Relaxed structures: P63/mmc TaS2(0001) on P-3m1 HfSe2(0001)

9 cells of TaS2(0001) on 7 of HfSe2(0001), with [1-210] along [5-4-10]; the film is strained by −0.3% and −0.3% in the plane and +0.2% along its normal. The learned potential PET-MAD placed the film on the substrate, for up to three pairs of terminations. DFT then relaxed up to 6 Å on each side of the interface, with the rest of the substrate held and the rest of the film rigid, and the same atoms of each slab alone.

The interface (28 Hf, 36 S, 56 Se and 18 Ta atoms), relaxed in r2SCAN+rVV10:
138
Lattice="-1.8774 9.7552 0 -7.5095 -6.5034 0 0 0 48" pbc="T T F"
Se -7.512 -2.169 6.92
Se -3.757 -2.169 6.92
Se -5.635 1.083 6.92
Se -1.88 1.083 6.92
Se -7.512 4.334 6.92
Se -3.757 4.334 6.92
Se -1.88 7.586 6.92
Hf -5.636 -3.258 8.474
Hf -7.514 -0.006 8.474
Hf -3.759 -0.006 8.474
Hf -5.636 3.245 8.474
Hf -1.882 3.245 8.474
Hf -3.759 6.497 8.474
Hf -1.882 9.749 8.474
Se -7.511 -4.334 10.025
Se -5.634 -1.082 10.025
Se -1.879 -1.082 10.025
Se -7.511 2.17 10.025
Se -3.756 2.17 10.025
Se -5.634 5.422 10.025
Se -1.879 5.422 10.025
Se -7.51 -2.168 13.131
Se -3.755 -2.168 13.131
Se -5.632 1.084 13.131
Se -1.877 1.084 13.131
Se -7.51 4.336 13.131
Se -3.755 4.336 13.131
Se -1.877 7.587 13.131
Hf -5.632 -3.252 14.686
Hf -7.51 0 14.686
Hf -3.755 0 14.686
Hf 0 0 14.686
Hf -5.632 3.252 14.686
Hf -1.877 3.252 14.686
Hf -3.755 6.503 14.686
Se -7.51 -4.336 16.241
Se -5.632 -1.084 16.241
Se -1.877 -1.084 16.241
Se -7.51 2.168 16.241
Se -3.755 2.168 16.241
Se -5.632 5.42 16.241
Se -1.877 5.42 16.241
Se -7.51 -2.168 19.321
Se -3.755 -2.168 19.321
Se -5.632 1.084 19.321
Se -1.877 1.084 19.321
Se -7.51 4.336 19.321
Se -3.755 4.336 19.321
Se -1.877 7.587 19.321
Hf -5.632 -3.252 20.876
Hf -7.51 0 20.876
Hf -3.755 0 20.876
Hf 0 0 20.876
Hf -5.632 3.252 20.876
Hf -1.877 3.252 20.876
Hf -3.755 6.503 20.876
Se -7.51 -4.336 22.431
Se -5.632 -1.084 22.431
Se -1.877 -1.084 22.431
Se -7.51 2.168 22.431
Se -3.755 2.168 22.431
Se -5.632 5.42 22.431
Se -1.877 5.42 22.431
Se -7.512 -2.17 25.506
Se -3.758 -2.164 25.511
Se -5.63 1.084 25.508
Se -1.879 1.082 25.513
Se -7.514 4.332 25.512
Se -3.754 4.336 25.511
Se -1.882 7.589 25.508
Hf -5.636 -3.252 27.066
Hf -7.511 -0.001 27.059
Hf -3.756 0 27.072
Hf -0.002 -0.001 27.072
Hf -5.632 3.25 27.067
Hf -1.877 3.252 27.068
Hf -3.755 6.505 27.068
Se -7.512 -4.34 28.625
Se -5.639 -1.085 28.624
Se -1.881 -1.082 28.63
Se -7.504 2.159 28.62
Se -3.748 2.17 28.624
Se -5.635 5.421 28.611
Se -1.875 5.426 28.624
S -6.717 -3.425 31.948
S -4.199 -1.242 31.91
S -7.342 -0.16 31.893
S -1.72 0.911 31.901
S -4.848 1.998 31.934
S -7.976 3.097 31.945
S -2.348 4.142 31.933
S -2.966 7.426 31.906
S -5.462 5.251 31.992
Ta -7.39 -5.247 33.486
Ta -4.856 -3.005 33.494
Ta -7.97 -1.917 33.478
Ta -2.334 -0.906 33.48
Ta -5.484 0.155 33.479
Ta -8.609 1.236 33.48
Ta -2.96 2.324 33.484
Ta -6.105 3.393 33.503
Ta -3.526 5.64 33.493
S -6.728 -3.425 35.024
S -4.835 1.99 35.043
S -7.983 3.088 35.036
S -2.339 4.145 35.033
S -5.462 5.257 35.018
S -4.201 -1.233 35.053
S -7.341 -0.16 35.054
S -1.721 0.91 35.053
S -2.964 7.437 35.056
S -6.077 -1.551 38.03
S -3.574 0.617 38.03
S -6.703 1.7 38.03
S -1.071 2.784 38.03
S -4.2 3.868 38.03
S -7.329 4.952 38.03
S -1.697 6.036 38.03
S -4.826 7.12 38.03
S -2.322 9.288 38.03
Ta -7.327 -5.167 39.579
Ta -4.823 -2.999 39.579
Ta -7.952 -1.915 39.579
Ta -2.32 -0.831 39.579
Ta -5.449 0.253 39.579
Ta -8.578 1.337 39.579
Ta -2.946 2.421 39.579
Ta -6.075 3.505 39.579
Ta -3.572 5.672 39.579
S -6.077 -1.555 41.143
S -3.574 0.613 41.143
S -6.703 1.697 41.143
S -1.071 2.78 41.143
S -4.199 3.864 41.143
S -7.329 4.948 41.143
S -1.696 6.032 41.143
S -4.825 7.116 41.143
S -2.322 9.284 41.143

The strained slab of P63/mmc TaS2(0001) alone (36 S and 18 Ta atoms), relaxed in r2SCAN+rVV10:
54
Lattice="-1.8774 9.7552 0 -7.5095 -6.5034 0 0 0 22.4" pbc="T T F"
S -6.72 -3.433 6.602
S -4.217 -1.265 6.603
S -7.345 -0.182 6.602
S -1.713 0.903 6.602
S -4.842 1.987 6.602
S -7.972 3.07 6.602
S -2.339 4.154 6.601
S -5.468 5.238 6.603
S -2.965 7.406 6.602
Ta -7.351 -5.251 8.162
Ta -4.848 -3.083 8.162
Ta -7.977 -1.999 8.162
Ta -2.343 -0.914 8.162
Ta -5.473 0.169 8.162
Ta -8.601 1.252 8.162
Ta -2.969 2.337 8.162
Ta -6.098 3.419 8.162
Ta -3.594 5.587 8.162
S -6.72 -3.433 9.714
S -4.217 -1.265 9.713
S -7.346 -0.182 9.714
S -1.714 0.902 9.714
S -4.842 1.986 9.714
S -7.972 3.07 9.713
S -2.34 4.154 9.714
S -5.468 5.238 9.713
S -2.966 7.406 9.713
S -6.094 -1.626 12.685
S -3.591 0.542 12.685
S -6.72 1.626 12.685
S -1.087 2.71 12.685
S -4.216 3.794 12.685
S -7.345 4.878 12.685
S -1.713 5.962 12.685
S -4.842 7.046 12.685
S -2.339 9.213 12.685
Ta -7.343 -5.241 14.235
Ta -4.84 -3.073 14.235
Ta -7.969 -1.989 14.235
Ta -2.337 -0.905 14.235
Ta -5.466 0.179 14.235
Ta -8.595 1.262 14.235
Ta -2.963 2.346 14.235
Ta -6.092 3.43 14.235
Ta -3.588 5.598 14.235
S -6.093 -1.629 15.799
S -3.59 0.538 15.799
S -6.719 1.622 15.799
S -1.087 2.706 15.799
S -4.216 3.79 15.799
S -7.345 4.874 15.799
S -1.713 5.958 15.799
S -4.842 7.042 15.799
S -2.339 9.21 15.799
